Relaxed structures: Pt(001) on ZrO2-ended BaZrO3(001) (cubic perovskite structure)

The metal film is strained to fit the substrate, and the learned potential PET-MAD placed it. DFT then relaxed the substrate's upper half and the film's two nearest planes, with the rest of the film rigid.

The substrate's slab alone (8 Ba, 24 O and 8 Zr atoms), relaxed in r2SCAN+rVV10:
40
Lattice="8.3866 0 0 0 8.3866 0 0 0 25.5938" pbc="T T F"
O 2.098 2.1 5.5
O 6.292 2.1 5.5
O 2.098 6.293 5.5
O 6.292 6.293 5.5
Ba 4.192 4.19 5.616
Ba 8.385 4.19 5.616
Ba 4.192 8.383 5.616
Ba 8.385 8.383 5.616
O 2.097 0 7.541
O 6.29 0 7.541
O 0 2.097 7.541
Zr 2.097 2.097 7.541
O 4.193 2.097 7.541
Zr 6.29 2.097 7.541
O 2.097 4.193 7.541
O 6.29 4.193 7.541
O 0 6.29 7.541
Zr 2.097 6.29 7.541
O 4.193 6.29 7.541
Zr 6.29 6.29 7.541
O 2.096 2.096 9.697
O 6.289 2.096 9.697
O 2.096 6.289 9.697
O 6.289 6.289 9.697
Ba 0 -0.001 9.779
Ba 4.193 -0.001 9.779
Ba 0 4.193 9.779
Ba 4.193 4.193 9.779
Zr 2.096 2.095 11.671
O 4.192 2.095 11.703
Zr 6.289 2.095 11.671
O 8.385 2.095 11.703
O 2.095 4.192 11.702
O 6.288 4.192 11.702
Zr 2.096 6.288 11.671
O 4.192 6.288 11.703
Zr 6.289 6.288 11.671
O 8.385 6.288 11.703
O 2.095 8.385 11.702
O 6.288 8.385 11.702

The strained film alone (36 Pt atoms), relaxed in r2SCAN+rVV10:
36
Lattice="8.3866 0 0 0 8.3866 0 0 0 25.5938" pbc="T T F"
Pt 1.577 1.858 14.033
Pt 4.373 1.858 14.033
Pt 7.168 1.858 14.033
Pt 1.577 4.653 14.033
Pt 4.373 4.653 14.033
Pt 7.168 4.653 14.033
Pt 1.577 7.449 14.033
Pt 4.373 7.449 14.033
Pt 7.168 7.449 14.033
Pt 0.181 0.462 15.924
Pt 2.976 0.462 15.924
Pt 5.772 0.462 15.924
Pt 0.181 3.258 15.924
Pt 2.976 3.258 15.924
Pt 5.772 3.258 15.924
Pt 0.181 6.053 15.924
Pt 2.976 6.053 15.924
Pt 5.772 6.053 15.924
Pt 1.58 1.864 17.833
Pt 4.376 1.864 17.833
Pt 7.171 1.864 17.833
Pt 1.58 4.659 17.833
Pt 4.376 4.659 17.833
Pt 7.171 4.659 17.833
Pt 1.58 7.455 17.833
Pt 4.376 7.455 17.833
Pt 7.171 7.455 17.833
Pt 0.183 0.466 19.796
Pt 2.978 0.466 19.796
Pt 5.774 0.466 19.796
Pt 0.183 3.262 19.796
Pt 2.978 3.262 19.796
Pt 5.774 3.262 19.796
Pt 0.183 6.057 19.796
Pt 2.978 6.057 19.796
Pt 5.774 6.057 19.796
